Relaxed structures from a DFT study of Zn on Cd's site at the intrinsic stacking fault on (111) in CdTe (F-43m)

They can include metastable forms and reference structures, such as a clean host or a free molecule. Learned potentials proposed many of the starting structures, and made any amorphous part.

A guest at one site (Cd59Te60Zn), relaxed in r2SCAN:
120
Lattice="13.9106 -8.0313 0 0 16.0625 0 0 0 18.9464" pbc="T T T"
Cd 11.59 -4.014 0
Cd 13.908 0.001 0
Cd 11.593 4.017 0
Cd 9.275 8.032 0
Cd 2.318 12.046 0
Cd 6.954 12.045 0
Te 6.955 -4.012 2.841
Te 11.595 -4.018 2.841
Te 0.004 0.003 2.821
Te 4.636 -0.003 2.823
Te 9.268 0.003 2.82
Te 2.315 4.017 2.823
Te 6.957 4.017 2.823
Te 11.588 4.013 2.841
Te 0.003 8.03 2.841
Te 4.636 8.026 2.821
Te 9.269 8.03 2.841
Te 2.317 12.051 2.842
Cd 9.273 -5.354 3.787
Cd 2.318 -1.33 3.789
Cd 6.955 -1.33 3.788
Cd 11.586 -1.335 3.774
Cd 0.006 2.673 3.789
Cd 4.636 2.678 3.753
Cd 9.266 2.673 3.788
Cd 2.325 6.69 3.789
Cd 6.948 6.689 3.788
Cd 11.597 6.696 3.774
Cd -0.001 10.709 3.786
Cd 4.636 10.702 3.774
Te 9.273 -5.354 6.629
Te 2.318 -1.321 6.632
Te 6.954 -1.322 6.632
Te 11.589 -1.337 6.617
Te 0.014 2.669 6.632
Te 4.637 2.677 6.594
Te 9.258 2.669 6.631
Te 2.332 6.684 6.632
Te 6.94 6.684 6.632
Te 11.593 6.694 6.617
Te 0 10.708 6.629
Te 4.636 10.706 6.617
Cd 11.596 -6.693 7.575
Cd 4.636 -2.676 7.562
Cd 9.27 -2.673 7.574
Cd 11.587 1.339 7.574
Cd 2.343 1.354 7.609
Cd 6.931 1.353 7.61
Cd 4.636 5.325 7.609
Cd -0.001 5.354 7.562
Cd 9.272 5.354 7.562
Cd 2.32 9.366 7.575
Cd 6.952 9.366 7.574
Cd 0.002 13.389 7.574
Te 11.619 -6.68 10.42
Te 9.249 -2.66 10.42
Te 13.903 -2.673 10.408
Te 11.564 1.351 10.42
Te 9.28 5.358 10.408
Te 2.321 9.34 10.42
Te 6.951 9.34 10.42
Te 0.024 13.403 10.42
Te 4.637 13.377 10.408
Te 2.445 1.412 10.463
Te 6.826 1.413 10.463
Te 4.637 5.207 10.463
Cd 9.273 -5.354 11.354
Cd 2.346 -1.299 11.359
Cd 6.927 -1.298 11.358
Cd 11.583 -1.333 11.362
Cd 0.048 2.682 11.359
Zn 4.634 2.678 11.359
Cd 9.224 2.681 11.358
Cd 2.339 6.648 11.359
Cd 6.935 6.648 11.36
Cd 11.6 6.698 11.363
Cd -0.001 10.709 11.354
Cd 4.636 10.698 11.363
Te 4.637 2.677 14.047
Te 9.273 -5.354 14.202
Te 2.32 -1.336 14.205
Te 6.953 -1.337 14.204
Te 11.59 -1.338 14.208
Te 0.002 2.678 14.205
Te 9.271 2.678 14.204
Te 2.318 6.69 14.205
Te 6.954 6.69 14.205
Te 11.593 6.694 14.208
Te 0 10.709 14.202
Te 4.636 10.707 14.208
Cd 2.346 1.355 15.112
Cd 6.928 1.354 15.111
Cd 4.636 5.322 15.112
Cd 11.592 -6.691 15.153
Cd 4.636 -2.677 15.152
Cd 9.271 -2.677 15.153
Cd 11.591 1.34 15.153
Cd -0.001 5.355 15.152
Cd 9.273 5.354 15.152
Cd 2.317 9.369 15.153
Cd 6.956 9.369 15.153
Cd 0.001 13.385 15.153
Te 11.593 -6.691 17.995
Te 9.271 -2.677 17.995
Te 13.906 -2.675 17.994
Te 2.331 1.346 17.959
Te 6.941 1.346 17.958
Te 11.59 1.341 17.994
Te 4.636 5.339 17.959
Te 9.277 5.356 17.993
Te 2.317 9.368 17.995
Te 6.956 9.368 17.995
Te 0.002 13.386 17.995
Te 4.636 13.381 17.993
Cd 0.014 0.009 18.922
Cd 4.636 -0.001 18.929
Cd 9.258 0.009 18.921
Cd 2.317 4.016 18.929
Cd 6.955 4.016 18.929
Cd 4.636 8.015 18.922

A guest at one site (Cd59Te60Zn), relaxed in r2SCAN:
120
Lattice="13.9106 -8.0313 0 0 16.0625 0 0 0 18.9464" pbc="T T T"
Cd 11.602 -4.021 0.016
Cd 6.944 4.01 0.015
Cd 2.318 12.059 0.015
Te 6.961 -4.019 2.831
Te 4.638 -0.001 2.835
Te 9.279 -0.003 2.831
Te 2.318 4.017 2.835
Te 11.586 4.013 2.831
Te -0.001 8.038 2.831
Te 4.636 8.038 2.831
Te 9.267 8.028 2.831
Te 13.909 8.03 2.835
Te 11.615 -4.029 2.86
Te 6.932 4.003 2.859
Te 2.318 12.074 2.859
Cd 9.279 -5.357 3.782
Cd 2.318 -1.309 3.823
Cd 6.958 -1.34 3.773
Cd 11.597 -1.342 3.782
Cd 0.026 2.662 3.821
Cd 4.612 2.662 3.821
Cd 9.268 2.674 3.782
Cd 2.318 6.697 3.773
Cd 6.949 6.69 3.782
Cd 11.588 6.691 3.772
Cd 0 10.715 3.781
Cd 4.636 10.715 3.781
Te 9.3 -5.368 6.624
Te 11.617 -1.355 6.624
Te 6.962 -1.342 6.613
Te 9.246 2.663 6.624
Te 2.318 6.7 6.612
Te 6.93 6.677 6.624
Te 11.585 6.689 6.612
Te 0.001 10.738 6.623
Te 4.635 10.738 6.623
Te 2.319 -1.191 6.672
Te 0.126 2.604 6.671
Te 4.509 2.603 6.671
Cd 11.64 -6.698 7.566
Cd 9.283 -2.682 7.562
Cd 4.617 -2.633 7.565
Zn 2.317 1.339 7.566
Cd 6.906 1.335 7.565
Cd 11.591 1.339 7.56
Cd 0.028 5.314 7.565
Cd 4.609 5.314 7.565
Cd 9.263 5.349 7.562
Cd 2.318 9.381 7.562
Cd 6.955 9.371 7.561
Cd 0.02 13.43 7.564
Te 2.319 1.339 10.256
Te 11.594 -6.693 10.411
Te 4.635 -2.674 10.41
Te 9.272 -2.676 10.409
Te 6.952 1.338 10.41
Te 11.592 1.339 10.408
Te 0.001 5.352 10.41
Te 4.634 5.353 10.41
Te 9.274 5.355 10.408
Te 2.318 9.369 10.408
Te 6.955 9.37 10.409
Te 0 13.388 10.409
Cd 2.317 -1.307 11.323
Cd 0.028 2.661 11.323
Cd 4.61 2.662 11.323
Cd 9.274 -5.353 11.36
Cd 6.954 -1.339 11.365
Cd 11.591 -1.339 11.36
Cd 9.272 2.679 11.36
Cd 2.318 6.693 11.364
Cd 6.955 6.691 11.36
Cd 11.592 6.693 11.364
Cd 0.001 10.709 11.36
Cd 4.634 10.709 11.36
Te 9.276 -5.355 14.206
Te 2.318 -1.325 14.175
Te 6.959 -1.34 14.21
Te 11.594 -1.34 14.205
Te 0.011 2.671 14.176
Te 4.625 2.671 14.176
Te 9.27 2.677 14.205
Te 2.318 6.697 14.21
Te 6.952 6.691 14.205
Te 11.588 6.691 14.21
Te 0 10.712 14.205
Te 4.636 10.712 14.205
Cd 11.602 -6.689 15.144
Cd 4.628 -2.669 15.144
Cd 6.944 1.343 15.143
Cd 0.002 5.344 15.144
Cd 4.634 5.344 15.143
Cd 0.008 13.393 15.143
Cd 9.278 -2.679 15.161
Cd 2.318 1.339 15.158
Cd 11.592 1.339 15.15
Cd 9.268 5.352 15.16
Cd 2.318 9.376 15.16
Cd 6.955 9.371 15.15
Te 11.594 -6.691 17.989
Te 4.634 -2.676 17.989
Te 9.283 -2.682 18.003
Te 2.318 1.339 17.995
Te 6.953 1.341 17.989
Te 11.592 1.339 17.99
Te 9.263 5.349 18.002
Te -0.001 5.351 17.989
Te 4.636 5.352 17.988
Te 2.318 9.381 18.002
Te 6.955 9.37 17.991
Te 0.002 13.387 17.988
Cd 13.909 -8.032 18.939
Cd 6.954 -4.014 18.936
Cd 4.638 -0.001 18.94
Cd 9.272 0 18.936
Cd 2.318 4.017 18.94
Cd 11.592 4.017 18.935
Cd 0 8.03 18.935
Cd 4.635 8.031 18.935
Cd 9.274 8.032 18.936

A guest at one site (Cd59Te60Zn), relaxed in r2SCAN:
120
Lattice="13.9106 -8.0313 0 0 16.0625 0 0 0 18.9464" pbc="T T T"
Te 6.951 -4.014 2.834
Te 11.587 -4.013 2.833
Te 0.011 0.007 2.794
Te 4.623 0.007 2.794
Te 9.269 0.002 2.834
Te 2.317 4.002 2.794
Te 6.958 4.018 2.833
Te 11.594 4.018 2.834
Te -0.001 8.028 2.834
Te 4.635 8.028 2.834
Te 9.275 8.033 2.834
Te 2.317 12.043 2.833
Cd 9.27 -5.353 3.784
Cd 2.317 -1.337 3.763
Cd 6.938 -1.329 3.766
Cd 11.588 -1.337 3.783
Cd -0.001 2.676 3.763
Cd 4.635 2.677 3.763
Cd 9.275 2.679 3.783
Cd 2.317 6.674 3.766
Cd 6.956 6.694 3.784
Cd 11.607 6.702 3.766
Cd -0.001 10.706 3.783
Cd 4.635 10.706 3.783
Te 9.274 -5.355 6.625
Te 13.908 -5.353 6.605
Te 6.946 -1.334 6.613
Te 11.593 -1.339 6.625
Te 4.637 2.678 6.605
Te 9.27 2.676 6.625
Te 13.909 2.68 6.625
Te 2.317 6.683 6.613
Te 6.952 6.692 6.625
Te 11.599 6.698 6.613
Te 4.636 10.711 6.625
Te 2.317 14.723 6.605
Cd 2.317 1.339 7.542
Cd 11.598 -6.69 7.58
Cd 4.63 -2.672 7.579
Cd 9.266 -2.673 7.565
Cd 6.947 1.341 7.579
Cd 11.591 1.339 7.576
Cd 0 5.348 7.579
Cd 4.634 5.347 7.579
Cd 9.279 5.358 7.565
Cd 2.317 9.363 7.565
Cd 6.954 9.37 7.577
Cd 0.004 13.391 7.579
Te 11.605 -6.683 10.428
Te 4.62 -2.669 10.428
Te 9.268 -2.674 10.412
Te 13.908 -2.694 10.428
Te 2.317 1.339 10.387
Te 6.939 1.348 10.428
Te 11.591 1.339 10.423
Te 4.636 5.338 10.427
Te 9.277 5.357 10.412
Te 2.317 9.365 10.412
Te 6.954 9.37 10.423
Te 0.014 13.394 10.427
Cd 9.276 -5.351 11.368
Cd 2.317 -1.309 11.405
Cd 6.949 -1.335 11.363
Cd 11.59 -1.343 11.368
Cd 0.025 2.662 11.404
Cd 4.61 2.663 11.404
Cd 9.269 2.68 11.368
Cd 2.317 6.688 11.363
Cd 6.954 6.688 11.368
Cd 11.595 6.696 11.363
Cd 0.003 10.711 11.368
Cd 4.632 10.711 11.368
Te 9.298 -5.364 14.214
Te 11.612 -1.355 14.214
Te 6.957 -1.34 14.208
Te 9.247 2.667 14.214
Te 2.317 6.697 14.208
Te 6.932 6.676 14.214
Te 11.588 6.691 14.208
Te 0.002 10.736 14.214
Te 4.632 10.736 14.214
Te 2.317 -1.19 14.258
Te 0.126 2.604 14.258
Te 4.507 2.603 14.258
Cd 4.611 -2.636 15.149
Cd 6.906 1.34 15.15
Cd 11.591 1.339 15.145
Cd 0.022 5.313 15.15
Cd 4.612 5.312 15.149
Cd 6.954 9.37 15.145
Cd 0.023 13.427 15.15
Cd 11.638 -6.692 15.15
Cd 9.279 -2.68 15.153
Zn 2.316 1.339 15.151
Cd 9.266 5.351 15.153
Cd 2.317 9.377 15.153
Te 2.317 1.339 17.832
Te 11.592 -6.689 17.991
Te 9.269 -2.675 17.994
Te 13.907 -2.68 17.99
Te 6.952 1.342 17.991
Te 11.591 1.339 17.989
Te 4.637 5.351 17.99
Te 9.275 5.356 17.994
Te 2.317 9.367 17.994
Te 6.954 9.37 17.989
Te 0.002 13.386 17.99
Te 4.632 13.385 17.99
Cd 11.587 -4.014 18.939
Cd 0.026 0.016 18.892
Cd 4.609 0.015 18.893
Cd 9.271 0.003 18.939
Cd 13.908 -0.002 18.939
Cd 2.317 3.986 18.893
Cd 6.956 4.018 18.939
Cd 11.593 4.016 18.939
Cd 4.637 8.029 18.939
Cd 9.273 8.034 18.939
Cd 2.316 12.044 18.94
Cd 6.951 12.047 18.94

A guest at one site (Cd59Te60Zn), relaxed in r2SCAN:
120
Lattice="13.9106 -8.0313 0 0 16.0625 0 0 0 18.9464" pbc="T T T"
Cd 4.636 0.029 0.039
Cd 2.345 4.001 0.039
Cd 6.93 4.002 0.038
Te 6.953 -3.987 2.837
Te 11.618 -4.028 2.837
Te 9.278 -0.003 2.83
Te 11.566 4.004 2.837
Te 0.024 8.016 2.837
Te 4.637 8.036 2.83
Te 9.25 8.016 2.837
Te 13.906 8.029 2.83
Te 2.32 12.076 2.837
Te 4.637 0.147 2.888
Te 2.445 3.943 2.888
Te 6.828 3.942 2.887
Cd 9.274 -5.353 3.77
Cd 2.342 -1.297 3.775
Cd 6.933 -1.297 3.774
Cd 11.601 -1.344 3.771
Cd 0.047 2.675 3.775
Zn 4.636 2.678 3.778
Cd 9.226 2.676 3.775
Cd 2.343 6.653 3.775
Cd 6.931 6.652 3.775
Cd 11.583 6.688 3.771
Cd 0 10.708 3.77
Cd 4.636 10.718 3.772
Te 4.637 2.677 6.461
Te 9.274 -5.354 6.614
Te 2.32 -1.337 6.616
Te 6.954 -1.338 6.615
Te 11.592 -1.338 6.613
Te 0.002 2.678 6.615
Te 9.272 2.678 6.615
Te 2.318 6.691 6.615
Te 6.955 6.691 6.615
Te 11.592 6.693 6.613
Te 0 10.708 6.614
Te 4.637 10.709 6.613
Cd 2.345 1.355 7.526
Cd 6.93 1.353 7.526
Cd 4.637 5.323 7.525
Cd 11.593 -6.694 7.566
Cd 4.637 -2.677 7.565
Cd 9.275 -2.676 7.567
Cd 11.592 1.338 7.567
Cd -0.001 5.355 7.565
Cd 9.274 5.355 7.565
Cd 2.32 9.37 7.566
Cd 6.954 9.371 7.566
Cd -0.001 13.386 7.566
Te 11.595 -6.694 10.412
Te 4.637 -2.677 10.41
Te 9.274 -2.674 10.413
Te 2.33 1.345 10.38
Te 6.944 1.345 10.38
Te 11.59 1.337 10.413
Te 4.637 5.342 10.379
Te 0.001 5.354 10.41
Te 9.273 5.354 10.41
Te 2.321 9.369 10.412
Te 6.953 9.369 10.412
Te 0 13.389 10.412
Cd 9.274 -5.354 11.36
Cd 2.321 -1.328 11.353
Cd 6.953 -1.328 11.352
Cd 11.595 -1.34 11.37
Cd 0.011 2.674 11.352
Cd 4.637 2.678 11.367
Cd 9.263 2.674 11.352
Cd 2.327 6.686 11.352
Cd 6.947 6.685 11.352
Cd 11.59 6.691 11.37
Cd 0 10.709 11.36
Cd 4.637 10.711 11.37
Te 9.274 -5.354 14.206
Te 2.317 -1.335 14.202
Te 6.957 -1.335 14.202
Te 11.604 -1.345 14.216
Te 0.002 2.675 14.202
Te 4.637 2.677 14.209
Te 9.272 2.674 14.202
Te 2.322 6.693 14.202
Te 6.951 6.693 14.202
Te 11.58 6.686 14.216
Te 0 10.708 14.205
Te 4.637 10.722 14.216
Cd 4.637 -2.66 15.171
Cd 9.275 -2.676 15.152
Cd 2.317 1.339 15.157
Cd 6.956 1.339 15.157
Cd 11.592 1.337 15.151
Cd 0.014 5.346 15.172
Cd 9.259 5.346 15.17
Cd 4.636 5.355 15.157
Cd 13.909 5.355 15.152
Cd 2.32 9.371 15.152
Cd 6.953 9.371 15.151
Cd 11.592 9.368 15.152
Te 9.279 -2.679 17.994
Te 4.637 -2.649 18.017
Te 2.317 1.338 17.998
Te 6.956 1.338 17.999
Te 11.597 1.335 17.993
Te 0.025 5.34 18.017
Te 9.249 5.34 18.016
Te 4.637 5.356 17.998
Te 13.904 5.352 17.993
Te 2.318 9.377 17.993
Te 6.954 9.377 17.993
Te 11.586 9.366 17.994
Cd 6.954 -4.008 18.942
Cd 11.599 -4.018 18.942
Cd 9.276 -0.001 18.938
Cd 11.585 4.013 18.942
Cd 0.005 8.027 18.942
Cd 4.636 8.036 18.937
Cd 9.267 8.027 18.942
Cd 13.907 8.03 18.937
Cd 2.319 12.055 18.942

A guest at one site (Cd59Te60Zn), relaxed in r2SCAN:
120
Lattice="13.9106 -8.0313 0 0 16.0625 0 0 0 18.9464" pbc="T T T"
Te -0.001 0 2.672
Te 6.952 -4.015 2.83
Te 11.59 -4.018 2.83
Te 4.634 0.002 2.83
Te 9.273 0 2.826
Te 2.318 4.013 2.83
Te 6.956 4.017 2.83
Te 11.593 4.017 2.829
Te -0.001 8.03 2.83
Te 4.636 8.031 2.826
Te 9.275 8.033 2.83
Te 2.315 12.048 2.83
Cd 2.291 -1.323 3.734
Cd -0.001 2.646 3.734
Cd 11.618 6.708 3.734
Cd 9.271 -5.353 3.776
Cd 6.954 -1.337 3.777
Cd 11.59 -1.339 3.776
Cd 4.637 2.679 3.776
Cd 9.274 2.677 3.776
Cd 13.909 2.676 3.776
Cd 2.319 6.692 3.776
Cd 6.954 6.694 3.776
Cd 4.635 10.708 3.777
Te 9.272 -5.354 6.617
Te 2.305 -1.331 6.582
Te 6.953 -1.336 6.618
Te 11.589 -1.34 6.618
Te -0.001 2.663 6.582
Te 4.637 2.678 6.617
Te 9.275 2.677 6.618
Te 2.319 6.691 6.618
Te 6.955 6.695 6.618
Te 11.604 6.7 6.582
Te -0.001 10.708 6.617
Te 4.633 10.708 6.618
Cd 11.593 -6.694 7.559
Cd 4.622 -2.669 7.551
Cd 9.271 -2.679 7.573
Cd 2.315 1.338 7.559
Cd 6.954 1.341 7.573
Cd 11.594 1.338 7.573
Cd -0.001 5.339 7.551
Cd 4.638 5.352 7.573
Cd 9.286 5.362 7.551
Cd 2.315 9.369 7.573
Cd 6.955 9.373 7.573
Cd -0.001 13.388 7.559
Te 11.593 -6.694 10.406
Te 4.631 -2.675 10.401
Te 9.273 -2.683 10.42
Te 2.315 1.337 10.405
Te 6.949 1.341 10.419
Te 11.596 1.342 10.419
Te -0.001 5.349 10.401
Te 4.636 5.348 10.42
Te 9.277 5.357 10.401
Te 2.312 9.373 10.42
Te 6.959 9.373 10.42
Te -0.001 13.388 10.406
Cd 9.282 -5.36 11.384
Cd 2.315 -1.337 11.364
Cd 6.951 -1.34 11.361
Cd 11.594 -1.34 11.361
Cd -0.001 2.674 11.363
Cd 4.626 2.671 11.383
Cd 9.272 2.68 11.361
Cd 2.314 6.691 11.361
Cd 6.957 6.691 11.361
Cd 11.594 6.694 11.363
Cd -0.001 10.72 11.383
Cd 4.636 10.711 11.361
Te 9.298 -5.369 14.233
Te 2.318 -1.339 14.21
Te 6.959 -1.344 14.207
Te 11.593 -1.331 14.207
Te -0.001 2.679 14.21
Te 4.611 2.663 14.233
Te 9.266 2.675 14.207
Te 2.315 6.7 14.208
Te 6.949 6.687 14.207
Te 11.59 6.692 14.21
Te -0.001 10.737 14.233
Te 4.643 10.707 14.208
Cd 11.618 -6.708 15.198
Cd 4.638 -2.679 15.153
Cd 9.279 -2.681 15.156
Cd 2.291 1.323 15.198
Cd 6.947 1.335 15.156
Cd 11.591 1.346 15.157
Cd 4.629 5.35 15.156
Cd -0.001 5.357 15.153
Cd 9.269 5.352 15.153
Cd 2.317 9.378 15.156
Cd 6.961 9.366 15.156
Cd -0.001 13.416 15.198
Te 11.718 -6.766 18.047
Te 4.64 -2.68 17.993
Te 9.296 -2.693 17.998
Te 2.19 1.265 18.047
Te 6.928 1.326 17.998
Te 11.593 1.367 17.998
Te 4.612 5.339 17.998
Te -0.001 5.359 17.992
Te 9.269 5.352 17.993
Te 2.315 9.398 17.998
Te 6.98 9.358 17.998
Te -0.001 13.533 18.048
Zn 13.909 -8.03 18.938
Cd 11.615 -4.056 18.937
Cd 6.962 -4.02 18.935
Cd 4.589 -0.001 18.936
Cd 9.272 0 18.93
Cd 13.909 0.009 18.935
Cd 2.293 3.975 18.936
Cd 6.946 4.011 18.935
Cd 11.615 4.057 18.936
Cd 4.636 8.032 18.93
Cd 9.32 8.031 18.936
Cd 2.294 12.087 18.937
